Relaxed surfaces of Zr5C3As2 (R-3m)

Miller indices refer to the conventional cell with roughly a = 3.4 Å, c = 46.3 Å. A slab's termination, or an adsorbate's site, needn't be the most stable one. Unless it was free, the lattice is the bulk crystal's, which may come from another functional.

A (01-12) slab (6 As, 9 C and 15 Zr atoms), relaxed in RPBE with the first 22 atoms held:
30
Lattice="3.4601 0 0 0 15.598 0 0 0 25.7265" pbc="T T F"
As 0 4.516 6.007
Zr 1.73 2.507 7.091
Zr 1.73 6.185 7.569
C 0 1.2 7.848
C 0 7.357 8.61
Zr 1.73 15.232 8.817
As 1.73 4.112 9.222
C 0 13.706 9.454
Zr 1.73 8.544 9.794
Zr 0 2.05 9.963
Zr 1.73 12.396 10.292
Zr 0 5.902 10.46
C 1.73 0.74 10.801
As 0 10.335 11.033
C 1.73 7.031 11.613
Zr 0 14.83 11.613
As 0 3.728 12.194
C 1.73 13.322 12.426
Zr 0 8.16 12.766
Zr 1.73 1.667 12.935
Zr 0 12.012 13.264
Zr 1.73 5.519 13.432
C 0 0.345 13.74
As 1.73 9.953 13.983
Zr 1.73 14.425 14.403
C 0 6.707 14.616
C 0 12.867 15.376
Zr 1.73 7.884 15.651
Zr 1.73 11.554 16.127
As 0 9.55 17.21

A (01-12) slab with O added as an adsorbate (12 As, 18 C, 1 O and 30 Zr atoms), relaxed in RPBE with the first 44 atoms held:
61
Lattice="6.9203 0 0 0 15.598 0 0 0 25.7265" pbc="T T F"
As 0 4.516 6.007
As 3.46 4.516 6.007
Zr 1.73 2.507 7.091
Zr 5.19 2.507 7.091
Zr 1.73 6.185 7.569
Zr 5.19 6.185 7.569
C 0 1.2 7.848
C 3.46 1.2 7.848
C 0 7.357 8.61
C 3.46 7.357 8.61
Zr 1.73 15.232 8.817
Zr 5.19 15.232 8.817
As 1.73 4.112 9.222
As 5.19 4.112 9.222
C 0 13.706 9.454
C 3.46 13.706 9.454
Zr 1.73 8.544 9.794
Zr 5.19 8.544 9.794
Zr 0 2.05 9.963
Zr 3.46 2.05 9.963
Zr 1.73 12.396 10.292
Zr 5.19 12.396 10.292
Zr 0 5.902 10.46
Zr 3.46 5.902 10.46
C 1.73 0.74 10.801
C 5.19 0.74 10.801
As 0 10.335 11.033
As 3.46 10.335 11.033
C 1.73 7.031 11.613
C 5.19 7.031 11.613
Zr 0 14.83 11.613
Zr 3.46 14.83 11.613
As 0 3.728 12.194
As 3.46 3.728 12.194
C 1.73 13.322 12.426
C 5.19 13.322 12.426
Zr 0 8.16 12.766
Zr 3.46 8.16 12.766
Zr 1.73 1.667 12.935
Zr 5.19 1.667 12.935
Zr 0 12.012 13.264
Zr 3.46 12.012 13.264
Zr 1.73 5.519 13.432
Zr 5.19 5.519 13.432
C 0 0.349 13.732
C 3.46 0.353 13.746
As 1.723 9.948 13.986
As 5.197 9.948 13.986
Zr 1.762 14.443 14.371
Zr 5.159 14.443 14.371
C 0 6.688 14.604
C 3.46 6.691 14.608
C 0 12.911 15.319
C 3.46 12.839 15.381
Zr 1.729 7.865 15.645
Zr 5.191 7.865 15.645
Zr 1.734 11.524 16.17
Zr 5.187 11.524 16.17
O 0 12.832 16.742
As 0 9.464 17.186
As 3.46 9.531 17.196

A (01-12) slab with O added as an adsorbate (12 As, 18 C, 1 O and 30 Zr atoms), relaxed in RPBE with the first 44 atoms held:
61
Lattice="6.9203 0 0 0 15.598 0 0 0 25.7265" pbc="T T F"
As 0 4.516 6.007
As 3.46 4.516 6.007
Zr 1.73 2.507 7.091
Zr 5.19 2.507 7.091
Zr 1.73 6.185 7.569
Zr 5.19 6.185 7.569
C 0 1.2 7.848
C 3.46 1.2 7.848
C 0 7.357 8.61
C 3.46 7.357 8.61
Zr 1.73 15.232 8.817
Zr 5.19 15.232 8.817
As 1.73 4.112 9.222
As 5.19 4.112 9.222
C 0 13.706 9.454
C 3.46 13.706 9.454
Zr 1.73 8.544 9.794
Zr 5.19 8.544 9.794
Zr 0 2.05 9.963
Zr 3.46 2.05 9.963
Zr 1.73 12.396 10.292
Zr 5.19 12.396 10.292
Zr 0 5.902 10.46
Zr 3.46 5.902 10.46
C 1.73 0.74 10.801
C 5.19 0.74 10.801
As 0 10.335 11.033
As 3.46 10.335 11.033
C 1.73 7.031 11.613
C 5.19 7.031 11.613
Zr 0 14.83 11.613
Zr 3.46 14.83 11.613
As 0 3.728 12.194
As 3.46 3.728 12.194
C 1.73 13.322 12.426
C 5.19 13.322 12.426
Zr 0 8.16 12.766
Zr 3.46 8.16 12.766
Zr 1.73 1.667 12.935
Zr 5.19 1.667 12.935
Zr 0 12.012 13.264
Zr 3.46 12.012 13.264
Zr 1.73 5.519 13.432
Zr 5.19 5.519 13.432
C 0 0.356 13.735
C 3.46 0.352 13.733
As 1.722 9.939 14.027
As 5.198 9.939 14.027
Zr 1.729 14.43 14.402
Zr 5.192 14.43 14.402
C 0 6.646 14.511
C 3.46 6.686 14.639
C 0 12.907 15.359
C 3.46 12.932 15.379
Zr 1.684 7.857 15.686
Zr 5.236 7.857 15.686
Zr 1.752 11.601 16.116
Zr 5.168 11.601 16.116
O 6.919 8.087 17.033
As 3.46 9.599 17.191
As 0 9.922 17.646
